Relaxed surfaces of TiMnPt2 (P4/mmm)

Miller indices refer to the conventional cell with roughly a = 3.9 Å, c = 3.8 Å. A slab's termination, or an adsorbate's site, needn't be the most stable one. Unless it was free, the lattice is the bulk crystal's, which may come from another functional.

A (111) slab (5 Mn, 10 Pt and 5 Ti atoms, net moment 16.9 μB), relaxed in r2SCAN:
20
Lattice="5.5854 0 0 2.7927 4.7142 0 0 0 23.6997" pbc="T T F"
Mn 2.793 0.407 7.199
Ti 5.585 0.433 7.318
Pt 4.189 2.79 7.405
Pt 6.982 2.79 7.405
Pt 1.389 0.697 9.549
Pt 4.196 0.697 9.549
Mn 2.793 3.07 9.628
Ti 5.585 3.082 9.557
Ti 2.793 1.405 11.85
Mn 5.585 1.405 11.85
Pt 4.189 3.763 11.85
Pt 6.982 3.763 11.85
Ti 2.793 4.443 14.142
Mn 5.585 4.456 14.072
Pt 1.389 2.114 14.151
Pt 4.196 2.114 14.151
Pt 1.397 0.021 16.295
Pt 4.189 0.021 16.295
Ti 5.585 2.378 16.381
Mn 2.793 2.404 16.501

A (100) slab (3 Mn, 6 Pt and 3 Ti atoms, net moment 10.3 μB), relaxed in r2SCAN with the first 4 atoms held:
12
Lattice="3.9495 0 0 0 3.798 0 0 0 24.5737" pbc="T T F"
Ti 0 0 11.299
Pt 1.975 1.899 11.299
Mn 1.975 0 13.274
Pt 0 1.899 13.274
Ti 0 0 7.209
Pt 1.975 1.899 7.411
Mn 1.975 0 9.309
Pt 0 1.899 9.311
Pt 1.975 1.899 15.219
Ti 0 0 15.372
Pt 0 1.899 17.159
Mn 1.975 0 17.522

A (212) slab (18 Mn, 36 Pt and 18 Ti atoms, net moment 61.1 μB), relaxed in r2SCAN:
72
Lattice="5.4793 0 0 -0.2142 16.7197 0 0 0 26.3398" pbc="T T F"
Mn 4.369 15.392 7.327
Pt 1.654 15.584 7.513
Ti 3.027 1.021 8.06
Ti 0.179 9.413 8.091
Pt 0.212 1.064 8.153
Pt 2.934 9.466 8.195
Mn 1.449 3.379 8.489
Mn 4.076 11.764 8.462
Pt 4.2 3.335 8.732
Pt 1.313 11.694 8.732
Ti 2.521 13.968 9.203
Pt 2.703 5.593 9.334
Ti 5.395 5.607 9.255
Pt 5.283 13.94 9.311
Pt 1.152 7.836 9.816
Mn 3.939 7.837 9.888
Mn 1.052 16.207 9.986
Pt 3.783 16.238 9.987
Pt 2.49 1.797 10.525
Pt 5.193 10.15 10.538
Ti 2.458 10.205 10.53
Ti 5.248 1.848 10.573
Pt 1.054 4.097 11.158
Pt 3.728 12.454 11.199
Mn 3.8 4.129 11.26
Mn 0.993 12.488 11.286
Ti 2.445 6.419 11.834
Pt 5.187 6.418 11.835
Pt 2.33 14.77 11.885
Ti 5.055 14.765 11.903
Pt 1.082 0.368 12.526
Mn 1.008 8.727 12.498
Pt 3.737 8.738 12.486
Mn 3.813 0.392 12.568
Ti 2.418 2.689 13.17
Pt 5.158 2.689 13.17
Pt 2.311 11.049 13.17
Ti 5.051 11.049 13.17
Mn 1.024 4.987 13.772
Pt 3.755 5.011 13.814
Mn 3.615 13.371 13.842
Pt 0.886 13.36 13.854
Ti 5.046 7.333 14.437
Pt 2.292 7.329 14.455
Ti 2.178 15.68 14.506
Pt 4.915 15.68 14.505
Mn 1.036 1.25 15.08
Pt 0.894 9.645 15.14
Mn 3.63 9.61 15.054
Pt 3.783 1.281 15.182
Ti 5.068 3.53 15.766
Pt 2.346 3.581 15.815
Ti 2.164 11.893 15.81
Pt 4.908 11.949 15.801
Pt 0.839 5.86 16.353
Mn 3.571 5.891 16.353
Mn 0.684 14.261 16.452
Pt 3.47 14.262 16.524
Pt 4.819 8.159 17.028
Pt 1.919 16.506 17.005
Ti 2.101 8.131 17.137
Ti 4.706 16.491 17.085
Pt 0.637 2.044 17.608
Pt 3.31 10.404 17.608
Mn 3.388 1.999 17.85
Mn 0.546 10.334 17.878
Pt 1.689 12.633 18.145
Pt 4.625 4.315 18.187
Ti 4.444 12.685 18.249
Ti 1.81 4.358 18.28
Pt 2.968 6.514 18.827
Mn 0.254 6.706 19.013

A (101) slab (4 Mn, 8 Pt and 4 Ti atoms, net moment 13.4 μB), relaxed in r2SCAN with the first 8 atoms held:
16
Lattice="3.9495 0 0 0 5.4793 0 0 0 24.2815" pbc="T T F"
Ti 0 2.633 10.088
Pt 0 5.372 10.088
Mn 1.975 1.209 11.456
Pt 1.975 3.949 11.456
Pt 0 2.525 12.825
Ti 0 5.265 12.825
Pt 1.975 1.102 14.194
Mn 1.975 3.842 14.194
Ti 0 0.112 7.469
Pt 0 2.929 7.552
Pt 1.975 1.245 8.587
Mn 1.975 4.055 8.717
Pt 0 5.106 15.597
Ti 0 2.32 15.655
Pt 1.975 3.356 16.761
Mn 1.975 0.644 17.042
